Relaxed crystal structures

FeF3 (P63/m), relaxed in r2SCAN+U:
{"group": "P6_3/m", "cell": {"a": 5.102, "c": 14.214}, "sites": [["Fe", "2b", 0, 0, 0], ["Fe", "4f", "1/3", "2/3", 0.1543], ["F", "6h", 0.3553, 0.9563, 0.25], ["F", "12i", 0.2809, 0.3309, 0.0788]]}

Fe7(BF4)2F18 (P-1), relaxed in r2SCAN+U:
{"group": "P-1", "cell": {"a": 7.638, "b": 7.647, "c": 7.634, "alpha": 89.11, "beta": 89.22, "gamma": 89.07}, "sites": [["Fe", "1d", 0.5, 0, 0], ["Fe", "1c", 0, 0.5, 0], ["Fe", "1b", 0, 0, 0.5], ["Fe", "1h", 0.5, 0.5, 0.5], ["Fe", "1e", 0.5, 0.5, 0], ["Fe", "1f", 0.5, 0, 0.5], ["Fe", "1g", 0, 0.5, 0.5], ["B", "2i", 0.1326, 0.1341, 0.1313], ["F", "2i", 0.2319, 0.2346, 0.2316], ["F", "2i", 0.2301, 0.0555, -0.006], ["F", "2i", -0.0046, 0.2382, 0.0499], ["F", "2i", 0.0495, 0, 0.2285], ["F", "2i", 0.5355, 0.2518, 0.0263], ["F", "2i", 0.4763, 0.9665, 0.251], ["F", "2i", 0.2466, 0.4804, 0.9678], ["F", "2i", 0.0268, 0.5367, 0.2443], ["F", "2i", 0.249, 0.026, 0.5354], ["F", "2i", 0.9663, 0.2545, 0.4781], ["F", "2i", 0.7504, 0.5311, 0.4719], ["F", "2i", 0.472, 0.7492, 0.5305], ["F", "2i", 0.5294, 0.4717, 0.7507]]}

Fe7(BF4)F20 (P1), relaxed in r2SCAN+U:
{"group": "P1", "cell": {"a": 7.54, "b": 7.54, "c": 7.521, "alpha": 88.36, "beta": 90.16, "gamma": 89.16}, "sites": [["Fe", "1a", 0.515, 0, 0], ["Fe", "1a", -0.0044, 0.5443, -0.0352], ["Fe", "1a", -0.0082, -0.0001, 0.4515], ["Fe", "1a", 0.4886, 0.5033, 0.4833], ["Fe", "1a", 0.4922, 0.5059, -0.017], ["Fe", "1a", 0.4841, 0.0036, 0.497], ["Fe", "1a", -0.0116, 0.5017, 0.4741], ["B", "1a", 0.1258, 0.1471, 0.0977], ["F", "1a", 0.2177, 0.2404, 0.2172], ["F", "1a", 0.2332, 0.0683, -0.0291], ["F", "1a", -0.0122, 0.2446, 0.0187], ["F", "1a", 0.0448, -0.0036, 0.2014], ["F", "1a", 0.742, 0.9513, 0.0443], ["F", "1a", 0.0278, 0.7694, 0.8981], ["F", "1a", 0.53, 0.255, 0.0289], ["F", "1a", 0.4512, 0.7583, 0.947], ["F", "1a", 0.4458, 0.9639, 0.2498], ["F", "1a", 0.5185, 0.0429, 0.7435], ["F", "1a", 0.2428, 0.4729, 0.9391], ["F", "1a", 0.7439, 0.5382, 0.0104], ["F", "1a", 0.0234, 0.5462, 0.2239], ["F", "1a", 0.9491, 0.4666, 0.7242], ["F", "1a", 0.2246, 0.0359, 0.536], ["F", "1a", 0.7452, 0.9663, 0.4762], ["F", "1a", 0.9453, 0.2466, 0.4546], ["F", "1a", 0.0238, 0.7566, 0.5017], ["F", "1a", 0.7383, 0.544, 0.4422], ["F", "1a", 0.2374, 0.4649, 0.5157], ["F", "1a", 0.4555, 0.7528, 0.5335], ["F", "1a", 0.522, 0.2513, 0.4487], ["F", "1a", 0.533, 0.4664, 0.7326], ["F", "1a", 0.4512, 0.5442, 0.2336]]}

Fe7(BF4)2F19 (R-3), relaxed in r2SCAN+U:
{"group": "R-3", "cell": {"a": 10.555, "c": 14.104}, "sites": [["Fe", "9d", 0.5, 0, 0.5], ["Fe", "3b", 0, 0, 0.5], ["Fe", "9e", 0.5, 0, 0], ["B", "6c", 0, 0, 0.1563], ["F", "3a", 0, 0, 0], ["F", "6c", 0, 0, 0.2532], ["F", "18f", 0.1367, 0.1204, 0.1268], ["F", "18f", 0.2848, 0.2577, 0.272], ["F", "18f", 0.2461, 0.9868, 0.2368], ["F", "18f", 0.1685, 0.1028, 0.5824]]}

Fe14(BF4)3F39 (R3), relaxed in r2SCAN+U:
{"group": "R3", "cell": {"a": 10.622, "c": 26.639}, "sites": [["Fe", "9b", 0.6492, 0.8336, 0.0878], ["Fe", "9b", 0.6687, 0.8366, 0.5827], ["Fe", "3a", 0, 0, 0.2496], ["Fe", "3a", 0, 0, 0.7506], ["Fe", "9b", 0.8304, 0.669, 0.1654], ["Fe", "9b", 0.8298, 0.6641, 0.668], ["B", "3a", 0, 0, 0.0694], ["B", "3a", 0, 0, 0.9343], ["B", "3a", 0, 0, 0.565], ["F", "3a", 0, 0, 0.1203], ["F", "3a", 0, 0, 0.8839], ["F", "3a", 0, 0, 0.6156], ["F", "9b", 0.8585, 0.904, 0.0502], ["F", "9b", 0.1409, 0.0977, 0.9538], ["F", "9b", 0.8593, 0.9004, 0.5461], ["F", "9b", 0.1634, 0.1411, 0.4562], ["F", "9b", 0.7297, 0.7605, 0.138], ["F", "9b", 0.2624, 0.2409, 0.8649], ["F", "9b", 0.7343, 0.7615, 0.6355], ["F", "9b", 0.2648, 0.2395, 0.3615], ["F", "9b", 0.7659, 0.0334, 0.1122], ["F", "9b", 0.2483, 0.9838, 0.8856], ["F", "9b", 0.7559, 0.0212, 0.6143], ["F", "9b", 0.2452, 0.985, 0.3847], ["F", "9b", 0.8347, 0.8816, 0.2923], ["F", "9b", 0.1665, 0.1155, 0.708], ["F", "9b", 0.8363, 0.8795, 0.7932], ["F", "9b", 0.1679, 0.1176, 0.2084]]}

Fe9F29 (P63/m), relaxed in r2SCAN+U:
{"group": "P6_3/m", "cell": {"a": 5.317, "c": 41.208}, "sites": [["Fe", "2b", 0, 0, 0], ["Fe", "4f", "1/3", "2/3", 0.0536], ["Fe", "4f", "2/3", "1/3", 0.1073], ["Fe", "4e", 0, 0, 0.161], ["Fe", "4f", "1/3", "2/3", 0.2161], ["F", "12i", 0.2418, 0.3333, 0.0268], ["F", "12i", 0.4256, -0.0001, 0.0805], ["F", "12i", 0.9047, 0.6666, 0.1342], ["F", "12i", 0.1042, 0.3387, 0.1878], ["F", "6h", 0.4931, 0.9709, 0.25], ["F", "4e", 0, 0, 0.2332]]}

Fe4F13 (R3), relaxed in r2SCAN+U:
{"group": "R3", "cell": {"a": 5.343, "c": 110.189}, "sites": [["Fe", "3a", "2/3", "1/3", 0.9192], ["Fe", "3a", 0, 0, 0.9398], ["Fe", "3a", "1/3", "2/3", 0.9598], ["Fe", "3a", "2/3", "1/3", 0.9799], ["Fe", "3a", 0, 0, -0.0001], ["Fe", "3a", "1/3", "2/3", 0.02], ["Fe", "3a", "2/3", "1/3", 0.0401], ["Fe", "3a", 0, 0, 0.0609], ["Fe", "3a", "1/3", "2/3", 0.082], ["Fe", "3a", "1/3", "2/3", 0.1071], ["Fe", "3a", 0, 0, 0.1266], ["Fe", "3a", "2/3", "1/3", 0.1465], ["Fe", "3a", "1/3", "2/3", 0.1665], ["Fe", "3a", 0, 0, 0.1866], ["Fe", "3a", "2/3", "1/3", 0.2066], ["Fe", "3a", "1/3", "2/3", 0.2272], ["F", "9b", 0.8906, 0.6613, 0.9298], ["F", "9b", 0.1005, 0.3333, 0.9498], ["F", "9b", 0.5692, 0.0001, 0.9698], ["F", "9b", 0.7637, 0.6666, 0.9899], ["F", "9b", 0.2347, 0.3331, 0.0099], ["F", "9b", 0.4373, -0.0003, 0.0301], ["F", "9b", 0.8844, 0.6712, 0.0502], ["F", "9b", 0.1538, 0.3336, 0.0715], ["F", "9b", 0.5896, 0.9369, 0.0947], ["F", "9b", 0.0831, 0.3322, 0.1167], ["F", "9b", 0.9081, 0.6671, 0.1366], ["F", "9b", 0.4287, 0.0002, 0.1565], ["F", "9b", 0.2364, 0.3335, 0.1766], ["F", "9b", 0.7671, 0.6667, 0.1966], ["F", "9b", 0.5573, 0.9946, 0.2166], ["F", "9b", 0.5075, 0.0303, 0.9065], ["F", "3a", 0, 0, 0.9002], ["F", "3a", 0, 0, 0.9128], ["F", "3a", "2/3", "1/3", 0.0678], ["F", "3a", "2/3", "1/3", 0.0805]]}

Fe2F7 (R-3), relaxed in r2SCAN+U:
{"group": "R-3", "cell": {"a": 5.448, "c": 110.665}, "sites": [["Fe", "3a", 0, 0, 0], ["Fe", "6c", "1/3", "2/3", 0.0199], ["Fe", "6c", "2/3", "1/3", 0.0399], ["Fe", "6c", 0, 0, 0.0602], ["Fe", "6c", "1/3", "2/3", 0.0805], ["Fe", "6c", "1/3", "2/3", 0.1059], ["Fe", "6c", 0, 0, 0.1263], ["Fe", "6c", "2/3", "1/3", 0.1466], ["Fe", "3b", 0, 0, 0.5], ["F", "18f", 0.203, 0.3333, 0.01], ["F", "18f", 0.4683, -0.0001, 0.0299], ["F", "18f", 0.8563, 0.6684, 0.0499], ["F", "18f", 0.1585, 0.3371, 0.0701], ["F", "18f", 0.6211, 0.8668, 0.0932], ["F", "18f", 0.1601, 0.3372, 0.1164], ["F", "18f", 0.8502, 0.6685, 0.1366], ["F", "18f", 0.4788, 0.0001, 0.1566], ["F", "6c", "2/3", "1/3", 0.0689], ["F", "6c", "2/3", "1/3", 0.0815], ["F", "6c", "2/3", "1/3", 0.105], ["F", "6c", "2/3", "1/3", 0.1176]]}

Fe9F31 (R3), relaxed in r2SCAN+U:
{"group": "R3", "cell": {"a": 5.445, "c": 62.13}, "sites": [["Fe", "3a", "2/3", "1/3", 0.8557], ["Fe", "3a", 0, 0, 0.8921], ["Fe", "3a", "1/3", "2/3", 0.9286], ["Fe", "3a", "2/3", "1/3", 0.9643], ["Fe", "3a", 0, 0, -0.0002], ["Fe", "3a", "1/3", "2/3", 0.0354], ["Fe", "3a", "2/3", "1/3", 0.0709], ["Fe", "3a", 0, 0, 0.1073], ["Fe", "3a", "1/3", "2/3", 0.1437], ["F", "9b", 0.8294, 0.6657, 0.8739], ["F", "9b", 0.1497, 0.3291, 0.9109], ["F", "9b", 0.5271, -0.0001, 0.9464], ["F", "9b", 0.799, 0.6668, 0.9821], ["F", "9b", 0.2026, 0.3334, 0.0176], ["F", "9b", 0.4678, 0.0001, 0.0532], ["F", "9b", 0.8595, 0.6708, 0.0886], ["F", "9b", 0.1557, 0.3343, 0.1255], ["F", "9b", 0.5896, 0.9212, 0.1664], ["F", "3a", "2/3", "1/3", 0.1203], ["F", "3a", "2/3", "1/3", 0.1428], ["F", "3a", "1/3", "2/3", 0.8792], ["F", "3a", "1/3", "2/3", 0.8567]]}

Fe9F31 (P1), relaxed in r2SCAN+U:
{"group": "P1", "cell": {"a": 5.442, "b": 5.463, "c": 20.609, "alpha": 83.32, "beta": 82.65, "gamma": 60.46}, "sites": [["Fe", "1a", 0, 0, 0], ["Fe", "1a", 0.0468, 0.0847, 0.8619], ["Fe", "1a", 0.1648, 0.1687, 0.5345], ["Fe", "1a", 0.27, 0.2612, 0.2146], ["Fe", "1a", 0.4209, 0.4445, 0.7521], ["Fe", "1a", 0.5351, 0.5325, 0.4276], ["Fe", "1a", 0.6385, 0.6272, 0.1076], ["Fe", "1a", 0.7967, 0.8059, 0.642], ["Fe", "1a", 0.9029, 0.8963, 0.3211], ["F", "1a", 0.0483, 0.5627, 0.2728], ["F", "1a", 0.0836, 0.0526, 0.2561], ["F", "1a", 0.1099, 0.6087, 0.6971], ["F", "1a", 0.2325, 0.7643, 0.8071], ["F", "1a", 0.244, 0.7192, 0.3671], ["F", "1a", 0.2455, 0.261, 0.8117], ["F", "1a", 0.2987, 0.8191, 0.0603], ["F", "1a", 0.3126, 0.8536, 0.9298], ["F", "1a", 0.3202, 0.8351, 0.4857], ["F", "1a", 0.3278, 0.2339, 0.0195], ["F", "1a", 0.3401, 0.4439, 0.9744], ["F", "1a", 0.3414, 0.3321, 0.4702], ["F", "1a", 0.4508, 0.4735, 0.1721], ["F", "1a", 0.4931, 0.9586, 0.1568], ["F", "1a", 0.4982, 0.9961, 0.5832], ["F", "1a", 0.5618, 0.077, 0.2752], ["F", "1a", 0.5966, 0.1193, 0.6984], ["F", "1a", 0.6019, 0.617, 0.6908], ["F", "1a", 0.7209, 0.7929, 0.7909], ["F", "1a", 0.7268, 0.7364, 0.3867], ["F", "1a", 0.742, 0.267, 0.8049], ["F", "1a", 0.7539, 0.2299, 0.3697], ["F", "1a", 0.7576, 0.6723, 0.8553], ["F", "1a", 0.7793, 0.2917, 0.06], ["F", "1a", 0.8215, 0.9666, 0.9266], ["F", "1a", 0.827, 0.3409, 0.4878], ["F", "1a", 0.8385, 0.7763, 0.0466], ["F", "1a", 0.9384, 0.3279, 0.9367], ["F", "1a", 0.9743, 0.4398, 0.1553], ["F", "1a", 0.9895, 0.0023, 0.5979], ["F", "1a", 0.9989, 0.5022, 0.5838]]}

Fe9F31 (P1), relaxed in HSE06:
{"group": "P1", "cell": {"a": 5.486, "b": 5.504, "c": 20.679, "alpha": 83.18, "beta": 82.52, "gamma": 60.19}, "sites": [["Fe", "1a", 0, 0, 0], ["Fe", "1a", 0.0314, 0.0896, 0.8624], ["Fe", "1a", 0.1492, 0.1751, 0.5365], ["Fe", "1a", 0.2621, 0.2664, 0.2147], ["Fe", "1a", 0.4043, 0.4509, 0.7531], ["Fe", "1a", 0.5204, 0.539, 0.4292], ["Fe", "1a", 0.6326, 0.6294, 0.1075], ["Fe", "1a", 0.7781, 0.812, 0.6438], ["Fe", "1a", 0.8914, 0.902, 0.3219], ["F", "1a", 0.0698, 0.5734, 0.2717], ["F", "1a", 0.0829, 0.0705, 0.2653], ["F", "1a", 0.0988, 0.623, 0.6964], ["F", "1a", 0.214, 0.7697, 0.8079], ["F", "1a", 0.2059, 0.7251, 0.3756], ["F", "1a", 0.2219, 0.2676, 0.8095], ["F", "1a", 0.3099, 0.8071, 0.0557], ["F", "1a", 0.3025, 0.8736, 0.928], ["F", "1a", 0.3324, 0.8501, 0.4851], ["F", "1a", 0.3256, 0.2521, 0.0196], ["F", "1a", 0.3331, 0.4356, 0.9691], ["F", "1a", 0.337, 0.35, 0.481], ["F", "1a", 0.4387, 0.4665, 0.1658], ["F", "1a", 0.4554, 0.9603, 0.1573], ["F", "1a", 0.4636, 0.9981, 0.5903], ["F", "1a", 0.5765, 0.0787, 0.2684], ["F", "1a", 0.5903, 0.1321, 0.6981], ["F", "1a", 0.5893, 0.626, 0.6957], ["F", "1a", 0.7067, 0.7989, 0.7921], ["F", "1a", 0.7019, 0.7307, 0.3784], ["F", "1a", 0.7156, 0.2737, 0.8089], ["F", "1a", 0.7096, 0.2286, 0.3731], ["F", "1a", 0.7444, 0.6868, 0.8552], ["F", "1a", 0.7995, 0.2917, 0.0602], ["F", "1a", 0.8287, 0.9523, 0.9289], ["F", "1a", 0.8349, 0.3521, 0.4829], ["F", "1a", 0.8345, 0.7879, 0.051], ["F", "1a", 0.9152, 0.3297, 0.9367], ["F", "1a", 0.947, 0.4503, 0.1612], ["F", "1a", 0.9622, -0.0017, 0.5918], ["F", "1a", 0.9637, 0.499, 0.5886]]}

Fe9F31 (Amm2), relaxed in r2SCAN+U:
{"group": "Amm2", "cell": {"a": 11.572, "b": 12.938, "c": 7.478}, "sites": [["Fe", "2a", 0, 0, 0], ["Fe", "4c", 0.3334, 0, 0.012], ["Fe", "4d", 0, 0.2497, 0.2538], ["Fe", "8f", 0.3333, 0.2499, 0.2596], ["F", "2b", 0.5, 0, 0.019], ["F", "4c", 0.1301, 0, 0.434], ["F", "4c", 0.1668, 0, 0.0035], ["F", "4c", 0.211, 0, 0.5731], ["F", "4d", 0, 0.105, 0.8164], ["F", "4d", 0, 0.106, 0.1826], ["F", "4d", 0, 0.2129, 0.5037], ["F", "4e", 0.5, 0.2467, 0.2573], ["F", "8f", 0.1667, 0.249, 0.7576], ["F", "8f", 0.3305, 0.1057, 0.1931], ["F", "8f", 0.3334, 0.2127, 0.5093], ["F", "8f", 0.3371, 0.1055, 0.8272]]}

Fe9F31 (P-3m1), relaxed in r2SCAN+U:
{"group": "P-3m1", "cell": {"a": 5.404, "c": 20.808}, "sites": [["Fe", "1a", 0, 0, 0], ["Fe", "2d", "1/3", "2/3", 0.108], ["Fe", "2d", "2/3", "1/3", 0.2199], ["Fe", "2c", 0, 0, 0.3342], ["Fe", "2d", "1/3", "2/3", 0.4461], ["F", "6i", 0.167, 0.334, 0.0539], ["F", "6i", 0.5057, 0.0114, 0.1603], ["F", "6i", 0.8333, 0.6666, 0.277], ["F", "6i", 0.1611, 0.3222, 0.3938], ["F", "3f", 0.5, 0, 0.5], ["F", "2d", "1/3", "2/3", 0.2437], ["F", "2d", "1/3", "2/3", 0.3103]]}
